Relaxed structures from a DFT study of IrO(acac) adsorbed on Ir(111)

They can include metastable forms and reference structures, such as a clean host or a free molecule. Learned potentials proposed many of the starting structures, and made any amorphous part.

A slab (C5H7Ir97O3), relaxed in rev-vdW-DF2 with the first 64 atoms held:
112
Lattice="10.9144 0 0 -5.4572 9.4522 0 0 0 32.5" pbc="T T F"
Ir 1.364 0.788 6
Ir 4.093 0.788 6
Ir 6.822 0.788 6
Ir 9.55 0.788 6
Ir 0 3.151 6
Ir 2.729 3.151 6
Ir 5.457 3.151 6
Ir 8.186 3.151 6
Ir -1.364 5.514 6
Ir 1.364 5.514 6
Ir 4.093 5.514 6
Ir 6.822 5.514 6
Ir -2.729 7.877 6
Ir 0 7.877 6
Ir 2.729 7.877 6
Ir 5.457 7.877 6
Ir 0 0 8.228
Ir 2.729 0 8.228
Ir 5.457 0 8.228
Ir 8.186 0 8.228
Ir -1.364 2.363 8.228
Ir 1.364 2.363 8.228
Ir 4.093 2.363 8.228
Ir 6.822 2.363 8.228
Ir -2.729 4.726 8.228
Ir 0 4.726 8.228
Ir 2.729 4.726 8.228
Ir 5.457 4.726 8.228
Ir -4.093 7.089 8.228
Ir -1.364 7.089 8.228
Ir 1.364 7.089 8.228
Ir 4.093 7.089 8.228
Ir 0 1.575 10.456
Ir 2.729 1.575 10.456
Ir 5.457 1.575 10.456
Ir 8.186 1.575 10.456
Ir -1.364 3.938 10.456
Ir 1.364 3.938 10.456
Ir 4.093 3.938 10.456
Ir 6.822 3.938 10.456
Ir -2.729 6.301 10.456
Ir 0 6.301 10.456
Ir 2.729 6.301 10.456
Ir 5.457 6.301 10.456
Ir -4.093 8.665 10.456
Ir -1.364 8.665 10.456
Ir 1.364 8.665 10.456
Ir 4.093 8.665 10.456
Ir 1.364 0.788 12.684
Ir 4.093 0.788 12.684
Ir 6.822 0.788 12.684
Ir 9.55 0.788 12.684
Ir 0 3.151 12.684
Ir 2.729 3.151 12.684
Ir 5.457 3.151 12.684
Ir 8.186 3.151 12.684
Ir -1.364 5.514 12.684
Ir 1.364 5.514 12.684
Ir 4.093 5.514 12.684
Ir 6.822 5.514 12.684
Ir -2.729 7.877 12.684
Ir 0 7.877 12.684
Ir 2.729 7.877 12.684
Ir 5.457 7.877 12.684
Ir 0.003 -0.001 14.888
Ir 2.728 0 14.892
Ir 5.46 0.007 14.885
Ir 8.184 0 14.891
Ir -1.363 2.363 14.896
Ir 1.367 2.361 14.889
Ir 4.102 2.378 14.907
Ir 6.822 2.387 14.926
Ir -0.001 4.728 14.892
Ir 2.738 4.724 14.923
Ir 5.464 4.722 14.922
Ir 8.166 4.713 14.926
Ir -1.369 7.083 14.886
Ir 1.384 7.078 14.916
Ir 4.099 7.083 14.923
Ir 6.813 7.074 14.908
Ir 5.456 1.545 17.07
Ir 0.01 1.57 17.081
Ir 2.734 1.57 17.076
Ir 8.208 1.551 17.076
Ir -1.332 3.932 17.076
Ir 1.343 3.921 17.078
Ir -2.702 6.318 17.07
Ir -0.022 6.302 17.07
Ir 2.693 6.321 17.127
Ir -4.085 8.664 17.075
Ir -1.363 8.664 17.076
Ir 1.352 8.684 17.07
Ir 4.097 8.694 17.077
Ir 4.025 3.899 17.157
Ir 6.895 3.895 17.189
Ir 5.459 6.38 17.152
O 6.611 4.07 19.1
Ir 4.983 5.016 19.206
O 3.166 6.061 19.366
H 1.44 8.1 19.709
H 0.575 6.563 19.757
C 1.295 7.187 20.318
C 2.589 6.465 20.46
O 5.144 5.047 21.23
H 0.87 7.46 21.291
C 3.132 6.253 21.735
C 4.324 5.597 22.061
H 2.555 6.649 22.568
C 4.755 5.486 23.496
H 5.73 5.981 23.617
H 4.899 4.427 23.752
H 4.03 5.936 24.182

A slab (C5H7Ir97O3), relaxed in rev-vdW-DF2 with the first 64 atoms held:
112
Lattice="10.9144 0 0 -5.4572 9.4522 0 0 0 32.5" pbc="T T F"
Ir 1.364 0.788 6
Ir 4.093 0.788 6
Ir 6.822 0.788 6
Ir 9.55 0.788 6
Ir 0 3.151 6
Ir 2.729 3.151 6
Ir 5.457 3.151 6
Ir 8.186 3.151 6
Ir -1.364 5.514 6
Ir 1.364 5.514 6
Ir 4.093 5.514 6
Ir 6.822 5.514 6
Ir -2.729 7.877 6
Ir 0 7.877 6
Ir 2.729 7.877 6
Ir 5.457 7.877 6
Ir 0 0 8.228
Ir 2.729 0 8.228
Ir 5.457 0 8.228
Ir 8.186 0 8.228
Ir -1.364 2.363 8.228
Ir 1.364 2.363 8.228
Ir 4.093 2.363 8.228
Ir 6.822 2.363 8.228
Ir -2.729 4.726 8.228
Ir 0 4.726 8.228
Ir 2.729 4.726 8.228
Ir 5.457 4.726 8.228
Ir -4.093 7.089 8.228
Ir -1.364 7.089 8.228
Ir 1.364 7.089 8.228
Ir 4.093 7.089 8.228
Ir 0 1.575 10.456
Ir 2.729 1.575 10.456
Ir 5.457 1.575 10.456
Ir 8.186 1.575 10.456
Ir -1.364 3.938 10.456
Ir 1.364 3.938 10.456
Ir 4.093 3.938 10.456
Ir 6.822 3.938 10.456
Ir -2.729 6.301 10.456
Ir 0 6.301 10.456
Ir 2.729 6.301 10.456
Ir 5.457 6.301 10.456
Ir -4.093 8.665 10.456
Ir -1.364 8.665 10.456
Ir 1.364 8.665 10.456
Ir 4.093 8.665 10.456
Ir 1.364 0.788 12.684
Ir 4.093 0.788 12.684
Ir 6.822 0.788 12.684
Ir 9.55 0.788 12.684
Ir 0 3.151 12.684
Ir 2.729 3.151 12.684
Ir 5.457 3.151 12.684
Ir 8.186 3.151 12.684
Ir -1.364 5.514 12.684
Ir 1.364 5.514 12.684
Ir 4.093 5.514 12.684
Ir 6.822 5.514 12.684
Ir -2.729 7.877 12.684
Ir 0 7.877 12.684
Ir 2.729 7.877 12.684
Ir 5.457 7.877 12.684
Ir 2.727 0.007 14.898
Ir 1.366 2.365 14.894
Ir 4.098 2.396 14.936
Ir 6.822 2.355 14.893
Ir 9.553 2.352 14.893
Ir -2.721 4.725 14.888
Ir 0.002 4.728 14.892
Ir 2.736 4.732 14.916
Ir 5.465 4.727 14.892
Ir -1.365 7.099 14.886
Ir 1.364 7.106 14.915
Ir 4.096 7.081 14.881
Ir 6.8 7.067 14.944
Ir 0.013 9.449 14.911
Ir 2.726 9.436 14.931
Ir 5.453 9.439 14.915
Ir 2.661 6.298 17.047
Ir 0.015 1.567 17.078
Ir 2.741 1.593 17.086
Ir 5.466 1.586 17.078
Ir 8.209 1.571 17.073
Ir -1.343 3.924 17.087
Ir 1.348 3.92 17.079
Ir 6.896 3.895 17.062
Ir -2.689 6.291 17.082
Ir -0.025 6.283 17.064
Ir -4.059 8.681 17.084
Ir -1.374 8.67 17.07
Ir 4.125 8.652 17.093
Ir 4.1 3.944 17.154
Ir 5.572 6.277 17.233
Ir 1.336 8.669 17.237
O 4.708 5.215 18.773
Ir 3.926 6.98 19.157
C 1.224 8.603 19.487
H 0.284 9.133 19.679
H -0.952 7.052 19.966
O 3.547 8.834 19.972
C 2.386 9.346 19.965
H 6.889 1.813 20.067
C 1.187 7.245 20.066
O 2.222 6.547 20.276
C 7.677 1.245 20.583
H 8.623 1.8 20.555
C -0.112 6.721 20.595
H -0.09 5.626 20.651
H 7.368 1.116 21.636
H -0.267 7.126 21.611

A slab (C5H7Ir97O3), relaxed in rev-vdW-DF2 with the first 64 atoms held:
112
Lattice="10.9144 0 0 -5.4572 9.4522 0 0 0 32.5" pbc="T T F"
Ir 1.364 0.788 6
Ir 4.093 0.788 6
Ir 6.822 0.788 6
Ir 9.55 0.788 6
Ir 0 3.151 6
Ir 2.729 3.151 6
Ir 5.457 3.151 6
Ir 8.186 3.151 6
Ir -1.364 5.514 6
Ir 1.364 5.514 6
Ir 4.093 5.514 6
Ir 6.822 5.514 6
Ir -2.729 7.877 6
Ir 0 7.877 6
Ir 2.729 7.877 6
Ir 5.457 7.877 6
Ir 0 0 8.228
Ir 2.729 0 8.228
Ir 5.457 0 8.228
Ir 8.186 0 8.228
Ir -1.364 2.363 8.228
Ir 1.364 2.363 8.228
Ir 4.093 2.363 8.228
Ir 6.822 2.363 8.228
Ir -2.729 4.726 8.228
Ir 0 4.726 8.228
Ir 2.729 4.726 8.228
Ir 5.457 4.726 8.228
Ir -4.093 7.089 8.228
Ir -1.364 7.089 8.228
Ir 1.364 7.089 8.228
Ir 4.093 7.089 8.228
Ir 0 1.575 10.456
Ir 2.729 1.575 10.456
Ir 5.457 1.575 10.456
Ir 8.186 1.575 10.456
Ir -1.364 3.938 10.456
Ir 1.364 3.938 10.456
Ir 4.093 3.938 10.456
Ir 6.822 3.938 10.456
Ir -2.729 6.301 10.456
Ir 0 6.301 10.456
Ir 2.729 6.301 10.456
Ir 5.457 6.301 10.456
Ir -4.093 8.665 10.456
Ir -1.364 8.665 10.456
Ir 1.364 8.665 10.456
Ir 4.093 8.665 10.456
Ir 1.364 0.788 12.684
Ir 4.093 0.788 12.684
Ir 6.822 0.788 12.684
Ir 9.55 0.788 12.684
Ir 0 3.151 12.684
Ir 2.729 3.151 12.684
Ir 5.457 3.151 12.684
Ir 8.186 3.151 12.684
Ir -1.364 5.514 12.684
Ir 1.364 5.514 12.684
Ir 4.093 5.514 12.684
Ir 6.822 5.514 12.684
Ir -2.729 7.877 12.684
Ir 0 7.877 12.684
Ir 2.729 7.877 12.684
Ir 5.457 7.877 12.684
Ir 2.727 0 14.898
Ir 1.359 2.358 14.883
Ir 4.109 2.36 14.899
Ir 6.829 2.371 14.919
Ir 9.543 2.355 14.896
Ir -0.004 4.728 14.896
Ir 2.734 4.737 14.888
Ir 5.469 4.723 14.925
Ir 8.172 4.721 14.917
Ir -1.365 7.082 14.891
Ir 1.373 7.102 14.902
Ir 4.092 7.112 14.934
Ir 6.819 7.083 14.897
Ir 0.011 9.446 14.903
Ir 2.73 9.443 14.906
Ir 5.439 9.438 14.925
Ir 0.028 1.595 17.066
Ir 2.713 1.579 17.073
Ir 5.418 1.565 17.052
Ir 8.204 1.61 17.062
Ir -1.338 3.937 17.066
Ir 1.368 3.938 17.076
Ir 4.064 3.944 17.07
Ir -2.724 6.307 17.078
Ir 0.005 6.303 17.076
Ir 2.722 6.285 17.079
Ir 5.468 6.298 17.088
Ir -4.065 8.661 17.081
Ir -1.381 8.653 17.086
Ir 1.298 8.633 17.204
Ir 4.133 8.635 17.199
Ir 6.827 3.939 17.254
O 3.737 8.976 19.084
Ir 7.623 0.532 19.229
C 6.856 3.756 19.504
O 5.893 1.568 19.767
C 5.772 2.834 19.836
H 6.611 4.793 19.767
H 4.233 4.338 19.973
H -1.988 5.392 19.979
C 8.166 3.369 20.066
O 8.502 2.179 20.316
H 3.678 2.648 20.268
C 4.497 3.364 20.412
H -0.783 4.139 20.447
C -1.829 4.459 20.537
H 4.652 3.515 21.496
H -2.042 4.647 21.604

A slab (C5H7Ir97O3), relaxed in rev-vdW-DF2 with the first 64 atoms held:
112
Lattice="10.9144 0 0 -5.4572 9.4522 0 0 0 32.5" pbc="T T F"
Ir 1.364 0.788 6
Ir 4.093 0.788 6
Ir 6.822 0.788 6
Ir 9.55 0.788 6
Ir 0 3.151 6
Ir 2.729 3.151 6
Ir 5.457 3.151 6
Ir 8.186 3.151 6
Ir -1.364 5.514 6
Ir 1.364 5.514 6
Ir 4.093 5.514 6
Ir 6.822 5.514 6
Ir -2.729 7.877 6
Ir 0 7.877 6
Ir 2.729 7.877 6
Ir 5.457 7.877 6
Ir 0 0 8.228
Ir 2.729 0 8.228
Ir 5.457 0 8.228
Ir 8.186 0 8.228
Ir -1.364 2.363 8.228
Ir 1.364 2.363 8.228
Ir 4.093 2.363 8.228
Ir 6.822 2.363 8.228
Ir -2.729 4.726 8.228
Ir 0 4.726 8.228
Ir 2.729 4.726 8.228
Ir 5.457 4.726 8.228
Ir -4.093 7.089 8.228
Ir -1.364 7.089 8.228
Ir 1.364 7.089 8.228
Ir 4.093 7.089 8.228
Ir 0 1.575 10.456
Ir 2.729 1.575 10.456
Ir 5.457 1.575 10.456
Ir 8.186 1.575 10.456
Ir -1.364 3.938 10.456
Ir 1.364 3.938 10.456
Ir 4.093 3.938 10.456
Ir 6.822 3.938 10.456
Ir -2.729 6.301 10.456
Ir 0 6.301 10.456
Ir 2.729 6.301 10.456
Ir 5.457 6.301 10.456
Ir -4.093 8.665 10.456
Ir -1.364 8.665 10.456
Ir 1.364 8.665 10.456
Ir 4.093 8.665 10.456
Ir 1.364 0.788 12.684
Ir 4.093 0.788 12.684
Ir 6.822 0.788 12.684
Ir 9.55 0.788 12.684
Ir 0 3.151 12.684
Ir 2.729 3.151 12.684
Ir 5.457 3.151 12.684
Ir 8.186 3.151 12.684
Ir -1.364 5.514 12.684
Ir 1.364 5.514 12.684
Ir 4.093 5.514 12.684
Ir 6.822 5.514 12.684
Ir -2.729 7.877 12.684
Ir 0 7.877 12.684
Ir 2.729 7.877 12.684
Ir 5.457 7.877 12.684
Ir 2.738 0.015 14.907
Ir 5.458 0.024 14.926
Ir 8.187 -0.001 14.896
Ir -1.365 2.365 14.891
Ir 1.373 2.361 14.923
Ir 4.1 2.359 14.922
Ir 6.801 2.35 14.926
Ir 0.019 4.715 14.916
Ir 2.735 4.719 14.923
Ir 5.449 4.711 14.907
Ir 8.181 4.72 14.885
Ir -4.093 7.089 14.892
Ir -1.361 7.096 14.886
Ir 1.362 7.089 14.892
Ir 4.096 7.088 14.888
Ir -5.455 9.45 14.888
Ir -0.023 1.557 17.077
Ir 8.218 1.569 17.076
Ir -1.387 3.939 17.07
Ir 1.329 3.959 17.128
Ir 6.847 3.955 17.07
Ir -2.728 6.301 17.076
Ir -0.012 6.321 17.07
Ir 2.733 6.33 17.078
Ir 5.465 6.3 17.076
Ir -1.366 8.633 17.07
Ir 1.386 8.64 17.076
Ir -4.088 8.658 17.075
Ir 4.103 8.658 17.081
Ir 2.661 1.535 17.153
Ir 5.532 1.533 17.189
Ir 4.093 4.017 17.156
O 5.24 1.695 19.1
Ir 3.607 2.635 19.206
O 1.793 3.684 19.366
H -0.826 4.165 19.721
H 0.062 5.688 19.745
C -0.108 4.757 20.318
C 1.17 4.008 20.461
O 3.688 2.525 21.232
H -0.551 4.999 21.291
C 1.648 3.683 21.738
C 2.819 2.992 22.064
H 1.031 4.01 22.573
C 3.164 2.731 23.503
H 3.249 1.646 23.663
H 4.149 3.166 23.725
H 2.417 3.144 24.19

A slab (C5H7Ir97O3), relaxed in rev-vdW-DF2 with the first 64 atoms held:
112
Lattice="10.9144 0 0 -5.4572 9.4522 0 0 0 32.5" pbc="T T F"
Ir 1.364 0.788 6
Ir 4.093 0.788 6
Ir 6.822 0.788 6
Ir 9.55 0.788 6
Ir 0 3.151 6
Ir 2.729 3.151 6
Ir 5.457 3.151 6
Ir 8.186 3.151 6
Ir -1.364 5.514 6
Ir 1.364 5.514 6
Ir 4.093 5.514 6
Ir 6.822 5.514 6
Ir -2.729 7.877 6
Ir 0 7.877 6
Ir 2.729 7.877 6
Ir 5.457 7.877 6
Ir 0 0 8.228
Ir 2.729 0 8.228
Ir 5.457 0 8.228
Ir 8.186 0 8.228
Ir -1.364 2.363 8.228
Ir 1.364 2.363 8.228
Ir 4.093 2.363 8.228
Ir 6.822 2.363 8.228
Ir -2.729 4.726 8.228
Ir 0 4.726 8.228
Ir 2.729 4.726 8.228
Ir 5.457 4.726 8.228
Ir -4.093 7.089 8.228
Ir -1.364 7.089 8.228
Ir 1.364 7.089 8.228
Ir 4.093 7.089 8.228
Ir 0 1.575 10.456
Ir 2.729 1.575 10.456
Ir 5.457 1.575 10.456
Ir 8.186 1.575 10.456
Ir -1.364 3.938 10.456
Ir 1.364 3.938 10.456
Ir 4.093 3.938 10.456
Ir 6.822 3.938 10.456
Ir -2.729 6.301 10.456
Ir 0 6.301 10.456
Ir 2.729 6.301 10.456
Ir 5.457 6.301 10.456
Ir -4.093 8.665 10.456
Ir -1.364 8.665 10.456
Ir 1.364 8.665 10.456
Ir 4.093 8.665 10.456
Ir 1.364 0.788 12.684
Ir 4.093 0.788 12.684
Ir 6.822 0.788 12.684
Ir 9.55 0.788 12.684
Ir 0 3.151 12.684
Ir 2.729 3.151 12.684
Ir 5.457 3.151 12.684
Ir 8.186 3.151 12.684
Ir -1.364 5.514 12.684
Ir 1.364 5.514 12.684
Ir 4.093 5.514 12.684
Ir 6.822 5.514 12.684
Ir -2.729 7.877 12.684
Ir 0 7.877 12.684
Ir 2.729 7.877 12.684
Ir 5.457 7.877 12.684
Ir 8.192 0.007 14.905
Ir 1.366 2.352 14.899
Ir 4.106 2.353 14.892
Ir 6.832 2.362 14.906
Ir 9.542 2.355 14.896
Ir -0.008 4.719 14.889
Ir 2.738 4.718 14.886
Ir 5.481 4.708 14.926
Ir 8.173 4.705 14.934
Ir -4.082 7.081 14.896
Ir -1.364 7.095 14.924
Ir 1.364 7.1 14.9
Ir 4.098 7.081 14.9
Ir -5.448 9.446 14.894
Ir -2.716 9.435 14.915
Ir -0.006 9.447 14.92
Ir 0.007 1.566 17.081
Ir 2.724 1.578 17.063
Ir 5.416 1.563 17.061
Ir -1.331 3.923 17.077
Ir 1.373 3.927 17.076
Ir 4.068 3.933 17.066
Ir -2.727 6.295 17.082
Ir 0.021 6.262 17.07
Ir 2.74 6.275 17.075
Ir 5.461 6.307 17.083
Ir -4.086 8.645 17.083
Ir 1.406 8.633 17.057
Ir 4.128 8.633 17.084
Ir 8.268 1.514 17.201
Ir 6.839 3.959 17.207
Ir -1.353 8.648 17.26
O 6.749 3.413 19.077
Ir 6.657 1.548 19.227
C -1.219 8.743 19.507
H -2.001 8.018 19.765
C 0.116 8.256 19.849
O 1.157 8.986 19.781
H 1.791 0.289 19.977
H -0.421 6.173 19.963
C 3.926 0.619 20.074
O 4.793 1.5 20.324
H 1.313 6.533 20.298
C 0.282 6.884 20.422
C 2.524 0.876 20.547
H 2.288 1.945 20.477
H 0.048 6.934 21.502
H 2.462 0.576 21.609
